Relaxed surfaces of Sr2SnO4 (P42/ncm)

Miller indices refer to the conventional cell with roughly a = 5.8 Å, c = 12.5 Å. A slab's termination, or an adsorbate's site, needn't be the most stable one. Unless it was free, the lattice is the bulk crystal's, which may come from another functional.

A (001) slab with CO added as an adsorbate (1 C, 17 O, 4 Sn and 8 Sr atoms), relaxed in r2SCAN+rVV10 with the first 18 atoms held:
30
Lattice="5.7478 0 0 0 5.7478 0 0 0 25.7134" pbc="T T F"
O 3.125 3.125 6.47
O 5.497 5.497 6.47
Sr 5.638 2.984 6.673
Sr 2.984 5.638 6.673
O 1.437 1.437 8.129
Sn 0.005 0.005 8.476
O 4.311 1.437 8.489
Sn 2.869 2.869 8.476
O 1.437 4.311 8.489
O 4.311 4.311 8.821
Sr 2.813 0.061 10.329
Sr 0.061 2.813 10.329
O 0.222 0.222 10.515
O 2.652 2.652 10.515
O 5.526 3.096 12.698
O 3.096 5.526 12.698
Sr 2.935 2.935 12.884
Sr 5.687 5.687 12.884
O 1.567 1.591 14.416
O 4.42 1.271 14.62
Sn 2.836 0.023 14.676
Sn 5.685 2.862 14.773
O 1.243 4.517 14.912
O 4.079 4.184 15.098
O 0.14 2.532 16.727
Sr 2.587 2.885 16.721
Sr 5.567 0.011 16.816
O 2.865 0.492 16.808
C 2.981 5.341 17.858
O 1.875 4.921 18.258

A (001) slab with CO added as an adsorbate (1 C, 17 O, 4 Sn and 8 Sr atoms), relaxed in r2SCAN+rVV10 with the first 18 atoms held:
30
Lattice="5.7478 0 0 0 5.7478 0 0 0 25.7134" pbc="T T F"
O 3.125 3.125 6.47
O 5.497 5.497 6.47
Sr 5.638 2.984 6.673
Sr 2.984 5.638 6.673
O 1.437 1.437 8.129
Sn 0.005 0.005 8.476
O 4.311 1.437 8.489
Sn 2.869 2.869 8.476
O 1.437 4.311 8.489
O 4.311 4.311 8.821
Sr 2.813 0.061 10.329
Sr 0.061 2.813 10.329
O 0.222 0.222 10.515
O 2.652 2.652 10.515
O 5.526 3.096 12.698
O 3.096 5.526 12.698
Sr 2.935 2.935 12.884
Sr 5.687 5.687 12.884
O 1.269 1.293 14.471
O 1.637 4.157 14.606
Sn 2.853 0.032 14.682
Sn 5.744 2.94 14.772
O 4.069 1.666 14.9
O 4.47 4.568 15.107
O 0.305 2.749 16.735
Sr 2.768 3.06 16.687
O 2.39 5.581 16.807
Sr 5.641 0.339 16.892
C 2.467 0.467 18.036
O 3.546 1.082 18.21

A (001) slab with CO added as an adsorbate (1 C, 17 O, 4 Sn and 8 Sr atoms), relaxed in r2SCAN+rVV10 with the first 18 atoms held:
30
Lattice="5.7478 0 0 0 5.7478 0 0 0 25.7134" pbc="T T F"
O 3.125 3.125 6.47
O 5.497 5.497 6.47
Sr 5.638 2.984 6.673
Sr 2.984 5.638 6.673
O 1.437 1.437 8.129
Sn 0.005 0.005 8.476
O 4.311 1.437 8.489
Sn 2.869 2.869 8.476
O 1.437 4.311 8.489
O 4.311 4.311 8.821
Sr 2.813 0.061 10.329
Sr 0.061 2.813 10.329
O 0.222 0.222 10.515
O 2.652 2.652 10.515
O 5.526 3.096 12.698
O 3.096 5.526 12.698
Sr 2.935 2.935 12.884
Sr 5.687 5.687 12.884
O 1.36 1.359 14.371
Sn 2.87 0.027 14.677
O 4.176 1.566 14.747
Sn 5.743 2.893 14.763
O 1.55 4.244 14.755
O 4.382 4.459 15.128
O 0.258 2.609 16.718
Sr 2.777 2.867 16.695
Sr 0.044 0.128 16.754
O 2.541 0.345 16.78
C 3.33 5.585 17.856
O 2.75 4.67 18.449

A (001) slab (16 O, 4 Sn and 8 Sr atoms), relaxed in r2SCAN+rVV10 with the first 18 atoms held:
28
Lattice="5.7478 0 0 0 5.7478 0 0 0 25.7134" pbc="T T F"
O 3.125 3.125 6.47
O 5.497 5.497 6.47
Sr 5.638 2.984 6.673
Sr 2.984 5.638 6.673
O 1.437 1.437 8.129
Sn 0.005 0.005 8.476
O 4.311 1.437 8.489
Sn 2.869 2.869 8.476
O 1.437 4.311 8.489
O 4.311 4.311 8.821
Sr 2.813 0.061 10.329
Sr 0.061 2.813 10.329
O 0.222 0.222 10.515
O 2.652 2.652 10.515
O 5.526 3.096 12.698
O 3.096 5.526 12.698
Sr 2.935 2.935 12.884
Sr 5.687 5.687 12.884
O 1.33 1.33 14.428
Sn 2.893 0.005 14.743
O 4.186 1.584 14.734
Sn 0.005 2.893 14.743
O 1.584 4.186 14.734
O 4.456 4.457 15.066
Sr 0.148 0.148 16.568
Sr 2.798 2.798 16.556
O 2.641 0.245 16.754
O 0.245 2.641 16.754
